Relaxed point defects in AgHg2GaSe4 (I-42m)

Each is one defect in a periodic cell, named by the atoms that it adds and removes. Nearby atoms may have rearranged, and its site needn't be the most stable one. Unless it was free, the lattice is the bulk crystal's, which may come from another functional.

One interstitial Ga atom (Ag6Ga7Hg12Se24, charge +1), relaxed in r2SCAN+rVV10:
49
Lattice="3.0316 -9.0948 -5.8067 3.0316 9.0948 -5.8067 9.0948 -3.0316 5.8067" pbc="T T T"
Hg 6.102 -2.982 -8.706
Hg 6.066 3.017 -8.664
Hg 9.1 -0.065 -8.626
Se 7.518 -4.575 -7.107
Se 4.691 -1.393 -7.13
Se 10.757 -1.417 -7.092
Se 7.545 1.456 -7.121
Se 4.683 4.661 -7.117
Ag 3.072 -9.03 -5.756
Ga 6.067 -5.974 -5.808
Ag 9.202 -3.062 -5.759
Ag 3.072 -2.968 -5.825
Ga 6.123 0.026 -5.81
Ag 3.091 3.014 -5.83
Ga 12.142 0.002 -5.71
Ag 9.112 3.038 -5.744
Se 7.418 -7.455 -4.461
Se 4.596 -4.639 -4.475
Se 7.544 -1.426 -4.506
Se 4.699 1.44 -4.474
Se 4.678 7.524 -4.479
Se 10.723 -4.72 -4.423
Se 13.562 -1.429 -4.416
Se 10.707 1.435 -4.423
Se 7.487 4.655 -4.448
Hg 6.01 -2.961 -3.032
Hg 3.037 0.029 -2.992
Hg 12.124 -3.073 -2.897
Hg 9.115 -0.039 -2.901
Hg 6.028 3.073 -2.872
Hg 8.798 -6.053 -2.604
Se 4.423 -1.604 -1.394
Se 7.766 1.677 -1.368
Se 10.624 4.568 -1.382
Se 7.549 -4.302 -1.258
Se 10.561 -1.605 -1.33
Se 1.676 1.613 -1.31
Se 10.502 -7.637 -1.214
Ga 9.242 3.163 -0.063
Ga 3.06 -3.007 0.021
Ga 9.152 -3.01 0.007
Ag 5.965 -0.098 -0.024
Se 10.524 -4.46 1.331
Se 10.63 1.655 1.273
Se 7.74 -1.599 1.351
Ga 7.409 1.453 1.484
Hg 9.142 -6.089 2.922
Hg 6.049 -2.997 2.877
Hg 9.254 0.022 3.009

One interstitial Ga atom (Ag6Ga7Hg12Se24, charge +2, atomic moments summing to 0.7 μB), loosely relaxed in r2SCAN+rVV10:
49
Lattice="3.0316 -9.0948 -5.8067 3.0316 9.0948 -5.8067 9.0948 -3.0316 5.8067" pbc="T T T"
Hg 6.174 -2.975 -8.71
Hg 6.077 2.99 -8.695
Hg 9.033 -0.271 -8.526
Se 7.554 1.429 -7.151
Se 4.73 4.67 -7.16
Se 7.556 -4.613 -7.122
Se 10.761 -1.55 -7.053
Se 4.712 -1.444 -7.135
Ag 3.174 2.978 -5.884
Ga 6.097 -5.953 -5.796
Ga 6.133 0.007 -5.817
Ga 12.126 -0.035 -5.77
Ag 9.231 -3.204 -5.676
Se 4.585 -4.622 -4.493
Se 7.574 -1.453 -4.541
Se 13.56 -1.444 -4.463
Se 4.714 1.407 -4.467
Se 10.736 1.426 -4.463
Se 7.493 4.616 -4.461
Se 4.674 7.525 -4.543
Se 10.789 -4.88 -4.379
Se 7.398 -7.463 -4.34
Ga 10.234 -7.35 -4.12
Hg 5.851 -2.788 -3.1
Hg 9.101 -0.018 -2.932
Hg 3.009 0.079 -2.93
Hg 6.081 3.014 -2.874
Hg 12.178 -3.058 -2.849
Hg 8.245 -6.08 -2.238
Se 10.65 4.523 -1.469
Se 10.37 -7.612 -1.426
Se 10.572 -1.584 -1.362
Se 4.464 -1.475 -1.284
Se 7.763 1.625 -1.317
Se 1.641 1.663 -1.274
Se 7.391 -4.027 -1.131
Ag 12.11 -6.102 -0.151
Ga 9.29 3.133 -0.134
Ag 12.128 -12.091 -0.015
Ag 6.108 -6.079 0.007
Ga 3.102 -3.015 0.006
Ga 9.203 -2.951 0.053
Ag 6.073 -0.008 0.134
Se 10.727 1.683 1.201
Se 10.609 -4.449 1.279
Se 7.803 -1.539 1.442
Hg 9.226 -6.09 2.836
Hg 6.068 -3.025 2.813
Hg 9.446 0.081 2.82

Se in place of one Ag atom (Ag5Ga6Hg12Se25, charge +1), relaxed in r2SCAN+rVV10:
48
Lattice="3.0316 -9.0948 -5.8067 3.0316 9.0948 -5.8067 9.0948 -3.0316 5.8067" pbc="T T T"
Hg 5.91 -3.062 -8.789
Se 7.494 -4.575 -7.228
Se 4.632 -1.382 -7.207
Se 10.739 -1.378 -7.237
Se 7.463 1.444 -7.151
Se 4.62 4.612 -7.142
Ag 9.143 -2.983 -5.921
Ga 6.159 -5.948 -5.773
Ag 3.075 -2.93 -5.792
Ga 6.048 0.011 -5.828
Ag 9.083 2.99 -5.773
Ga 6.101 5.972 -5.843
Se 3.581 -8.561 -5.505
Se 10.635 -4.691 -4.561
Se 7.49 -1.439 -4.553
Se 7.527 -7.443 -4.479
Se 4.672 -4.569 -4.485
Se 13.523 -1.304 -4.499
Se 4.588 1.38 -4.47
Se 4.733 7.426 -4.471
Se 10.691 1.421 -4.442
Se 7.488 4.587 -4.439
Hg 12.087 -3.125 -3.043
Hg 3.107 -0.279 -3.036
Hg 6.065 -8.995 -2.915
Hg 3.095 -5.976 -2.907
Hg 9.069 -5.993 -2.866
Hg 6.14 -2.999 -2.903
Hg 9.07 -0.056 -2.933
Hg 6.044 2.964 -2.897
Hg 11.975 3.049 -2.759
Hg 9.116 5.846 -2.746
Se 10.545 -1.661 -1.394
Se 1.725 1.719 -1.383
Se 10.529 -7.582 -1.281
Se 7.642 -4.453 -1.29
Se 4.487 -1.641 -1.296
Se 7.6 1.484 -1.343
Se 10.527 4.424 -1.087
Ga 9.035 -9.033 -0.066
Ga 9.126 -3.034 -0.013
Ag 12.103 -0.043 -0.032
Ga 9.022 2.914 -0.043
Ag 6.056 -0.071 0.102
Se 10.439 1.482 1.324
Se 10.415 -4.544 1.359
Se 7.607 -1.764 1.371
Hg 8.761 0.043 2.808

Se in place of one Ga atom (Ag6Ga5Hg12Se25, charge +1), relaxed in r2SCAN+rVV10:
48
Lattice="3.0316 -9.0948 -5.8067 3.0316 9.0948 -5.8067 9.0948 -3.0316 5.8067" pbc="T T T"
Hg 6.11 -3.058 -8.759
Se 4.579 -1.507 -7.172
Se 7.574 1.539 -7.204
Se 7.475 -4.636 -7.131
Se 10.72 -1.438 -7.144
Se 4.639 4.651 -7.126
Ga 6.069 -6.073 -5.803
Ag 9.15 -3.078 -5.848
Se 6.079 0.016 -5.76
Ga 12.126 -0.005 -5.802
Se 7.493 -7.498 -4.492
Se 10.698 -4.682 -4.479
Se 4.648 -4.647 -4.482
Se 13.554 -1.444 -4.485
Se 10.707 1.416 -4.476
Se 7.482 4.648 -4.477
Se 4.636 7.51 -4.484
Se 7.574 -1.589 -4.397
Se 4.521 1.55 -4.411
Hg 12.093 -3.032 -2.955
Hg 6.112 -9.127 -2.919
Hg 9.086 -6.096 -2.912
Hg 2.969 -6.016 -2.948
Hg 2.96 -0.023 -2.869
Hg 9.146 -0.018 -2.899
Hg 12.113 3.026 -2.892
Hg 6.101 3.068 -2.858
Hg 5.994 -3.101 -2.819
Se 7.687 1.585 -1.358
Se 10.508 -7.691 -1.336
Se 7.714 -4.458 -1.337
Se 4.451 -1.583 -1.32
Se 10.549 -1.628 -1.324
Se 1.593 1.629 -1.329
Se 10.518 4.454 -1.334
Ag 12.086 -6.106 0.02
Ag 6.112 -6.012 0.022
Ga 3.034 -3.019 0.008
Ga 9.109 -3.027 0.012
Ag 6.081 0.01 -0.014
Ag 12.055 0.067 -0.03
Ga 9.094 3.024 -0.018
Se 10.515 -4.472 1.336
Se 7.668 -1.613 1.316
Se 10.485 1.619 1.355
Hg 6.08 -3.042 2.886
Hg 9.066 -0.017 2.893
Ag 9.092 -3.03 5.771

Ag in place of one Se atom (Ag7Ga6Hg12Se23, charge +1), relaxed in r2SCAN+rVV10:
48
Lattice="3.0316 -9.0948 -5.8067 3.0316 9.0948 -5.8067 9.0948 -3.0316 5.8067" pbc="T T T"
Hg 6.044 -3.202 -8.832
Ag 6.558 -0.146 -8.181
Hg 7.12 2.49 -7.866
Se 4.932 4.557 -7.386
Se 7.464 -4.618 -7.153
Se 10.648 -1.428 -7.153
Se 4.478 -1.507 -7.146
Ga 6.012 -5.991 -5.804
Ag 8.986 -2.978 -5.798
Ga 12.101 -0.013 -5.799
Ag 2.949 -3.241 -5.592
Ga 5.699 -0.12 -5.62
Ag 14.952 -2.831 -5.503
Se 7.594 -7.361 -4.562
Se 10.606 1.476 -4.579
Se 10.656 -4.595 -4.518
Se 7.445 -1.256 -4.504
Se 4.45 1.536 -4.518
Se 7.413 4.656 -4.489
Se 4.597 7.522 -4.523
Se 4.559 -4.826 -4.295
Se 13.576 -1.057 -4.219
Hg 6.33 -9.043 -3.086
Hg 5.915 -2.928 -3.117
Hg 12.13 -2.923 -3.131
Hg 2.892 0 -2.866
Hg 12.118 2.902 -2.872
Hg 6.016 2.97 -2.927
Hg 9.111 5.997 -2.885
Hg 9.155 -6.014 -2.797
Hg 9.195 0.032 -2.831
Se 7.659 -4.29 -1.495
Se 10.517 -7.724 -1.362
Se 4.464 -1.53 -1.354
Se 7.683 1.665 -1.367
Se 10.573 -1.603 -1.331
Se 10.624 4.509 -1.29
Se 1.549 1.607 -1.245
Ag 12.175 0.267 -0.295
Ga 3.024 -3.026 -0.111
Ag 6.163 -5.786 0.008
Ga 9.094 -3.008 -0.031
Ag 6.122 0.016 -0.039
Ga 9.085 3.129 -0.044
Se 10.449 1.583 1.231
Se 10.475 -4.473 1.312
Se 7.641 -1.628 1.316
Hg 9.124 -0.081 2.875

Ag in place of one Se atom (Ag7Ga6Hg12Se23, charge +3), relaxed in r2SCAN+rVV10:
48
Lattice="3.0316 -9.0948 -5.8067 3.0316 9.0948 -5.8067 9.0948 -3.0316 5.8067" pbc="T T T"
Se 4.887 -1.595 -7.202
Se 4.826 4.528 -7.194
Se 7.74 -4.817 -7.138
Se 10.677 -1.448 -7.046
Ga 6.057 -5.959 -5.851
Ag 8.949 -3 -5.784
Ga 5.703 -0.299 -5.425
Se 4.641 7.609 -4.666
Se 10.702 -4.519 -4.467
Se 4.858 -4.367 -4.51
Se 4.553 1.516 -4.528
Se 10.643 1.568 -4.51
Se 7.428 -7.319 -4.379
Se 7.573 -1.267 -4.408
Se 7.342 4.682 -4.346
Se 13.203 -1.308 -4.155
Ag 14.161 -3.951 -4.025
Hg 2.943 -5.716 -3.611
Hg 6.464 -9.397 -3.189
Hg 3.664 5.699 -3.149
Hg 9.302 -6.149 -2.916
Hg 3.044 -0.134 -2.93
Hg 6.276 2.622 -2.901
Hg 9.374 0.037 -2.82
Hg 9.09 5.94 -2.796
Hg 6.298 -2.882 -2.672
Hg 12.166 2.911 -2.742
Hg 11.783 -3.423 -2.326
Se 1.724 1.646 -1.385
Se 10.608 -7.717 -1.294
Se 7.857 -4.451 -1.35
Se 4.555 -1.506 -1.274
Se 7.845 1.532 -1.183
Se 10.664 4.531 -1.197
Se 10.573 -1.543 -1.081
Ag 11.763 -11.308 -0.232
Ga 3.092 -3.014 -0.097
Ga 9.03 -8.989 -0.003
Ag 12.075 -5.975 -0.001
Ag 12.048 0.352 0.021
Ga 9.046 -2.98 0.142
Ga 9.147 3.133 0.062
Ag 6.015 0.181 0.16
Ag 6.231 -5.574 0.299
Se 10.456 -4.48 1.397
Se 7.532 -1.612 1.39
Se 10.479 1.76 1.536
Hg 9.099 -0.115 2.845

Ag in place of one Se atom (Ag7Ga6Hg12Se23, charge -1), relaxed in r2SCAN+rVV10:
48
Lattice="3.0316 -9.0948 -5.8067 3.0316 9.0948 -5.8067 9.0948 -3.0316 5.8067" pbc="T T T"
Ag 6.07 0.002 -11.323
Hg 5.976 -2.962 -8.833
Ag 6.505 0.328 -8.55
Hg 7.009 2.928 -7.682
Se 10.564 -1.291 -7.291
Se 4.861 4.573 -7.275
Se 7.413 -4.638 -7.208
Se 4.331 -1.717 -7.101
Ga 5.918 -0.034 -6.128
Ag 3.119 3.104 -5.955
Ag 9.046 -2.963 -5.93
Ga 6.076 -6.069 -5.794
Ga 12.094 -0.13 -5.841
Ga 6.029 6.085 -5.807
Se 10.684 -4.597 -4.599
Se 7.367 -1.383 -4.632
Se 4.583 1.358 -4.588
Se 7.434 -7.574 -4.496
Se 10.674 1.396 -4.499
Se 7.475 4.604 -4.467
Se 4.577 -4.842 -4.349
Se 13.602 -1.214 -4.296
Se 4.831 7.537 -4.257
Hg 9.066 -6.035 -3.069
Hg 12.234 -3.071 -3.019
Hg 6.003 -3.036 -3.037
Hg 9.019 -0.109 -2.986
Hg 5.925 2.965 -2.956
Hg 3.002 0.026 -2.887
Hg 12.081 3.025 -2.938
Hg 9.07 6.055 -2.878
Hg 6.25 -7.947 -1.976
Se 10.394 -7.726 -1.408
Se 7.732 -4.379 -1.415
Se 10.557 -1.598 -1.411
Se 7.657 1.607 -1.414
Se 4.458 -1.609 -1.343
Se 1.56 1.584 -1.284
Se 10.578 4.499 -1.279
Ga 9.077 3.018 -0.06
Ag 6.093 -6.001 -0.027
Ga 9.147 -2.997 -0.042
Ag 6.107 -0.017 -0.02
Ag 11.988 -6.392 0.152
Se 10.496 1.556 1.238
Se 10.528 -4.474 1.316
Se 7.69 -1.639 1.335
Hg 9.109 0.002 2.921

Ag in place of one Se atom (Ag7Ga6Hg12Se23, charge -3), relaxed in r2SCAN+rVV10:
48
Lattice="3.0316 -9.0948 -5.8067 3.0316 9.0948 -5.8067 9.0948 -3.0316 5.8067" pbc="T T T"
Hg 6.867 0.962 -9.096
Hg 6.083 -2.79 -8.812
Se 10.546 -1.254 -7.502
Se 7.418 -4.544 -7.183
Se 4.917 4.31 -7.201
Se 4.594 -1.412 -7.083
Ag 6.883 2.541 -6.764
Ag 9.142 -2.87 -5.973
Ga 11.938 -0.061 -5.953
Ga 6.074 0.335 -5.886
Ga 6.036 -5.97 -5.802
Ag 3.143 -3.2 -5.778
Ag 14.996 -3.134 -5.781
Ga 6.038 5.899 -5.805
Ag 3.058 3.124 -5.735
Se 7.449 -7.503 -4.601
Se 10.734 -4.53 -4.609
Se 7.422 -1.381 -4.572
Se 13.448 -1.23 -4.557
Se 4.829 7.459 -4.518
Se 10.649 1.401 -4.431
Se 7.497 4.475 -4.422
Se 4.505 -4.887 -4.313
Se 4.359 1.301 -4.284
Hg 5.962 -3.07 -3.178
Hg 9.099 -6.044 -3.149
Hg 12.299 -2.986 -2.994
Hg 9.02 -0.13 -2.903
Hg 5.863 2.91 -2.88
Hg 9.058 5.966 -2.76
Hg 2.861 -0.091 -2.609
Hg 6.299 -7.703 -1.892
Se 7.808 -4.296 -1.488
Se 10.389 -7.598 -1.367
Se 10.622 4.267 -1.449
Se 4.478 -1.766 -1.323
Se 10.609 -1.574 -1.328
Se 7.64 1.578 -1.337
Se 1.458 1.686 -1.253
Ga 9.091 3.033 -0.056
Ga 9.187 -3.012 -0.008
Ag 6.044 -0.094 0.004
Ag 6.356 -5.792 0.083
Se 10.563 -4.509 1.334
Se 7.674 -1.702 1.362
Se 10.472 1.662 1.369
Hg 9.412 -6.419 2.831
Hg 8.983 0.045 2.903

Ag in place of one Se atom (Ag7Ga6Hg12Se23, charge -2, atomic moments summing to 0.7 μB), loosely relaxed in r2SCAN+rVV10:
48
Lattice="3.0316 -9.0948 -5.8067 3.0316 9.0948 -5.8067 9.0948 -3.0316 5.8067" pbc="T T T"
Ag 6.039 -0.025 -11.408
Hg 6.052 -2.877 -8.862
Hg 6.584 0.636 -8.672
Se 10.579 -1.235 -7.466
Se 4.953 4.415 -7.282
Se 7.415 -4.564 -7.18
Se 4.463 -1.551 -7.098
Ag 6.822 2.54 -6.673
Ag 9.14 -2.874 -6.012
Ga 12.011 -0.075 -5.937
Ga 5.931 0.131 -5.942
Ag 3.081 3.197 -5.882
Ga 6.069 -6.008 -5.778
Ga 6.048 5.979 -5.846
Ag 3.125 -3.336 -5.676
Se 7.456 -7.554 -4.563
Se 10.7 -4.56 -4.629
Se 7.407 -1.362 -4.623
Se 13.503 -1.211 -4.463
Se 10.687 1.423 -4.482
Se 7.509 4.541 -4.459
Se 4.454 1.397 -4.413
Se 4.882 7.489 -4.41
Se 4.534 -4.986 -4.25
Hg 5.912 -3.063 -3.194
Hg 9.075 -6.048 -3.119
Hg 12.21 -3.011 -3.032
Hg 9.049 -0.076 -2.972
Hg 12.289 2.823 -2.901
Hg 5.935 2.977 -2.869
Hg 2.909 -0.067 -2.764
Hg 9.092 6.016 -2.778
Hg 6.221 -7.669 -1.96
Se 7.802 -4.267 -1.518
Se 10.416 -7.617 -1.375
Se 4.5 -1.68 -1.352
Se 10.6 -1.554 -1.371
Se 7.675 1.596 -1.373
Se 1.542 1.64 -1.276
Se 10.653 4.394 -1.348
Ga 9.109 3.045 -0.06
Ag 6.333 -5.785 0.031
Ga 9.202 -3.002 -0.032
Ag 6.098 -0.056 -0.002
Se 10.563 -4.526 1.296
Se 7.699 -1.686 1.339
Se 10.467 1.614 1.328
Hg 9.012 0 2.943

Ag in place of one Ga atom (Ag7Ga5Hg12Se24, charge -2), relaxed in r2SCAN+rVV10:
48
Lattice="3.0316 -9.0948 -5.8067 3.0316 9.0948 -5.8067 9.0948 -3.0316 5.8067" pbc="T T T"
Hg 5.939 -2.99 -8.752
Se 4.51 -1.54 -7.197
Se 10.687 -1.393 -7.208
Se 7.595 1.509 -7.197
Se 4.699 4.63 -7.178
Se 7.439 -4.551 -7.143
Ga 6.047 -5.977 -5.81
Ag 9.144 -3.012 -5.836
Ag 6.054 -0.027 -5.819
Ga 12.081 -0.016 -5.802
Ag 3.089 3.106 -5.799
Ag 9.098 3.05 -5.782
Ga 6.077 6.05 -5.795
Ag 15.089 -3.079 -5.706
Se 7.534 -7.465 -4.607
Se 10.676 -4.677 -4.537
Se 4.654 -4.532 -4.492
Se 4.666 7.461 -4.452
Se 7.595 -1.533 -4.413
Se 13.509 -1.385 -4.436
Se 10.671 1.384 -4.438
Se 4.543 1.501 -4.404
Se 7.462 4.61 -4.434
Hg 6.047 -8.954 -2.973
Hg 3.182 -6.088 -2.95
Hg 9.044 -6.05 -2.944
Hg 12.144 -3.132 -2.933
Hg 6.187 -3.017 -2.86
Hg 9.116 -0.181 -2.859
Hg 5.929 3.009 -2.86
Hg 12.124 2.979 -2.904
Hg 9.078 6.056 -2.917
Hg 3.046 0.141 -2.827
Se 10.448 -7.706 -1.367
Se 7.707 1.609 -1.416
Se 4.442 -1.639 -1.343
Se 10.627 -1.65 -1.262
Se 10.515 4.439 -1.338
Se 7.738 -4.489 -1.249
Se 1.532 1.63 -1.209
Ag 11.998 -6.087 -0.055
Ag 6.129 -0.043 -0.108
Ga 9.182 -3.052 0.045
Ga 9.071 3.004 -0.034
Se 7.695 -1.634 1.327
Se 10.469 1.566 1.286
Se 10.551 -4.453 1.438
Hg 9.105 -0.02 2.924

Ag in place of one Ga atom (Ag7Ga5Hg12Se24, charge -1, atomic moments summing to 0.8 μB), relaxed in r2SCAN+rVV10:
48
Lattice="3.0316 -9.0948 -5.8067 3.0316 9.0948 -5.8067 9.0948 -3.0316 5.8067" pbc="T T T"
Hg 5.954 -2.976 -8.766
Se 7.445 -4.548 -7.154
Se 4.495 -1.545 -7.202
Se 10.68 -1.397 -7.206
Se 7.611 1.505 -7.204
Se 4.689 4.611 -7.167
Ga 6.057 -5.982 -5.818
Ag 9.123 -2.997 -5.833
Ag 6.057 -0.028 -5.849
Ga 12.081 -0.017 -5.812
Ag 3.097 3.076 -5.784
Ga 6.074 6.042 -5.794
Ag 15.089 -3.069 -5.707
Se 7.54 -7.465 -4.608
Se 10.664 -4.665 -4.533
Se 4.661 -4.54 -4.492
Se 4.667 7.468 -4.462
Se 7.571 -1.495 -4.4
Se 13.513 -1.381 -4.437
Se 10.678 1.391 -4.443
Se 4.56 1.454 -4.386
Se 7.47 4.602 -4.446
Hg 6.064 -8.962 -2.988
Hg 3.172 -6.079 -2.949
Hg 9.052 -6.068 -2.94
Hg 12.141 -3.114 -2.948
Hg 9.133 -0.141 -2.856
Hg 5.947 3.022 -2.869
Hg 12.122 2.984 -2.897
Hg 9.079 6.044 -2.915
Hg 6.166 -3.022 -2.848
Hg 3.019 0.118 -2.806
Se 10.458 -7.699 -1.356
Se 7.698 1.609 -1.408
Se 7.734 -4.479 -1.27
Se 4.439 -1.638 -1.34
Se 10.62 -1.648 -1.269
Se 10.52 4.442 -1.33
Se 1.534 1.633 -1.216
Ag 6.127 -0.046 -0.098
Ag 6.085 -6.051 0.02
Ag 12.011 -6.09 -0.026
Ga 9.166 -3.047 0.047
Ga 9.074 3.008 -0.035
Se 7.685 -1.632 1.332
Se 10.476 1.561 1.294
Se 10.545 -4.455 1.43
Hg 9.092 -0.021 2.926

Hg in place of one Se atom (Ag6Ga6Hg13Se23, charge +2), relaxed in r2SCAN+rVV10:
48
Lattice="3.0316 -9.0948 -5.8067 3.0316 9.0948 -5.8067 9.0948 -3.0316 5.8067" pbc="T T T"
Ag 6.058 0.007 -11.604
Hg 6.086 -3.074 -8.736
Se 7.484 -4.664 -7.169
Se 4.623 -1.451 -7.184
Se 10.674 -1.475 -7.125
Hg 7.514 1.481 -7.125
Se 4.6 4.618 -7.13
Ga 6.056 -6.081 -5.859
Ag 3.043 -3.069 -5.776
Ag 9.049 -3.086 -5.825
Ga 5.838 -0.208 -5.594
Se 7.552 -7.395 -4.493
Se 4.747 -4.595 -4.474
Se 10.723 -4.607 -4.501
Se 7.524 -1.419 -4.48
Se 13.524 -1.445 -4.479
Se 10.663 1.349 -4.49
Se 7.444 4.6 -4.512
Se 4.642 7.484 -4.488
Se 4.617 1.433 -4.435
Hg 6.406 -9.277 -3.188
Hg 2.83 -5.745 -3.195
Hg 9.221 -6.043 -2.885
Hg 12.058 -3.008 -2.874
Hg 2.916 -0.011 -2.891
Hg 6.105 3.002 -2.861
Hg 12.056 3.017 -2.931
Hg 9.093 5.991 -2.918
Hg 6.081 -2.962 -2.821
Hg 9.069 0.007 -2.823
Se 7.736 -4.426 -1.394
Se 10.539 -7.695 -1.328
Se 4.428 -1.567 -1.336
Se 10.517 -1.592 -1.298
Se 1.564 1.616 -1.331
Se 7.675 1.61 -1.288
Se 10.541 4.457 -1.322
Ga 9.089 -9.105 -0.042
Ga 3.03 -3.036 -0.046
Ga 9.103 -3.027 0.021
Ag 6.061 -0.005 0.013
Ag 12.101 -0.011 0.029
Ga 9.119 3.042 0.015
Ag 6.292 -5.865 0.187
Se 10.504 -4.499 1.32
Se 7.637 -1.639 1.331
Se 10.514 1.602 1.342
Hg 9.064 -0.021 2.855

Hg in place of one Se atom (Ag6Ga6Hg13Se23, charge -2), relaxed in r2SCAN+rVV10:
48
Lattice="3.0316 -9.0948 -5.8067 3.0316 9.0948 -5.8067 9.0948 -3.0316 5.8067" pbc="T T T"
Hg 6.767 0.956 -9.091
Hg 6.076 -2.675 -8.832
Se 10.417 -1.141 -7.553
Se 7.424 -4.512 -7.303
Se 5.067 4.224 -7.277
Se 4.478 -1.404 -7.103
Hg 7.366 1.688 -6.329
Ag 9.068 -2.835 -6.057
Ga 11.858 -0.018 -5.997
Ga 6.094 -5.924 -5.89
Ag 3.179 3.26 -5.75
Ga 6.029 5.847 -5.8
Ag 3.093 -3.233 -5.747
Ga 5.734 0.003 -5.531
Se 7.639 -7.388 -4.733
Se 10.809 -4.396 -4.693
Se 13.42 -1.204 -4.657
Se 4.82 7.479 -4.58
Se 7.322 -1.529 -4.457
Se 10.553 1.411 -4.485
Se 4.519 -4.939 -4.381
Se 7.567 4.531 -4.426
Se 4.245 1.315 -4.174
Hg 9.321 -5.922 -3.189
Hg 5.763 -3.171 -2.987
Hg 12.223 -2.777 -2.955
Hg 5.951 2.938 -2.965
Hg 8.959 -0.17 -2.886
Hg 12.376 2.41 -2.877
Hg 2.653 -0.226 -2.556
Hg 8.96 6.063 -2.573
Hg 6.414 -7.282 -2.366
Se 7.938 -4.194 -1.55
Se 10.607 4.27 -1.542
Se 10.373 -7.591 -1.396
Se 7.637 1.605 -1.331
Se 4.443 -1.703 -1.242
Se 10.611 -1.467 -1.235
Se 1.467 1.702 -1.234
Ag 6.432 -5.662 -0.07
Ga 9.122 3.072 -0.082
Ag 6.214 -0.185 0.005
Ag 11.931 5.939 -0.025
Ga 9.236 -2.995 0.068
Se 10.489 -4.618 1.377
Se 10.491 1.713 1.365
Se 7.705 -1.748 1.456
Hg 9.015 0.077 2.884

Hg in place of one Se atom (Ag6Ga6Hg13Se23, charge -1, atomic moments summing to 0.6 μB), loosely relaxed in r2SCAN+rVV10:
48
Lattice="3.0316 -9.0948 -5.8067 3.0316 9.0948 -5.8067 9.0948 -3.0316 5.8067" pbc="T T T"
Hg 6.026 -2.907 -8.79
Se 5.054 4.338 -7.366
Se 7.539 -4.513 -7.276
Se 10.502 -1.181 -7.349
Se 4.646 -1.358 -7.13
Hg 7.672 1.64 -6.398
Ga 6.144 -5.889 -5.915
Ag 9.142 -2.893 -5.905
Ag 3.217 3.231 -5.9
Ag 15.062 -3.018 -5.754
Ga 6.02 5.925 -5.85
Ga 5.931 -0.008 -5.543
Se 7.578 -7.418 -4.717
Se 4.577 -4.634 -4.582
Se 10.725 -4.548 -4.561
Se 4.672 7.452 -4.578
Se 13.363 -1.372 -4.539
Se 7.353 -1.607 -4.385
Se 10.623 1.368 -4.405
Se 7.465 4.562 -4.437
Se 4.343 1.332 -4.316
Hg 3.69 -6.995 -3.404
Hg 9.144 -6.104 -3.074
Hg 5.829 -8.674 -3.035
Hg 12.083 -2.978 -2.851
Hg 8.999 -0.215 -2.903
Hg 5.956 2.883 -2.943
Hg 5.835 -3.201 -2.795
Hg 8.941 6.077 -2.806
Hg 2.77 -0.134 -2.683
Hg 12.215 2.679 -2.669
Se 7.838 -4.374 -1.455
Se 10.484 -7.622 -1.37
Se 7.724 1.627 -1.403
Se 10.561 4.43 -1.427
Se 1.54 1.72 -1.253
Se 4.436 -1.627 -1.236
Se 10.573 -1.531 -1.208
Ga 8.973 -9.029 -0.101
Ag 6.209 -0.052 -0.058
Ga 9.108 3.083 -0.053
Ag 12.062 -5.959 -0.037
Ga 9.145 -3.013 0.066
Ag 6.511 -5.67 0.279
Se 10.521 1.638 1.277
Se 10.396 -4.56 1.434
Se 7.65 -1.664 1.402
Hg 9.089 0.038 2.864

Hg in place of one Ga atom (Ag6Ga5Hg13Se24, charge -1), loosely relaxed in r2SCAN+rVV10:
48
Lattice="3.0316 -9.0948 -5.8067 3.0316 9.0948 -5.8067 9.0948 -3.0316 5.8067" pbc="T T T"
Hg 6.002 -3.032 -8.769
Se 4.483 -1.573 -7.251
Se 10.693 -1.403 -7.196
Se 7.634 1.557 -7.243
Se 4.684 4.642 -7.177
Se 7.45 -4.581 -7.145
Ag 9.15 -3.042 -5.87
Ga 6.052 -6.004 -5.807
Hg 6.059 -0.019 -5.808
Ga 12.086 -0.009 -5.807
Ag 3.059 3.113 -5.838
Ga 6.074 6.045 -5.793
Ag 15.108 -3.064 -5.747
Se 7.526 -7.471 -4.575
Se 10.673 -4.674 -4.519
Se 4.653 -4.561 -4.49
Se 13.512 -1.403 -4.461
Se 4.655 7.468 -4.472
Se 7.637 -1.574 -4.364
Se 10.681 1.397 -4.446
Se 4.497 1.544 -4.354
Se 7.472 4.621 -4.439
Hg 6.072 -9.022 -2.978
Hg 3.1 -6.068 -2.966
Hg 12.108 -3.084 -2.95
Hg 9.051 -6.06 -2.93
Hg 6.007 3.026 -2.851
Hg 12.112 3.006 -2.901
Hg 6.119 -3.043 -2.847
Hg 9.129 -0.094 -2.847
Hg 3.017 0.064 -2.819
Se 10.459 -7.704 -1.363
Se 7.698 1.604 -1.375
Se 7.733 -4.473 -1.274
Se 4.451 -1.63 -1.321
Se 10.604 -1.639 -1.279
Se 10.511 4.444 -1.33
Se 1.55 1.627 -1.24
Ag 6.116 -0.034 -0.064
Ag 12.011 -6.108 -0.021
Ag 6.094 -6.021 0.044
Ga 9.164 -3.044 0.036
Ga 9.078 3.016 -0.013
Se 7.696 -1.628 1.329
Se 10.475 1.571 1.298
Se 10.544 -4.457 1.409
Hg 6.064 -3.033 2.891
Hg 9.1 -0.018 2.922
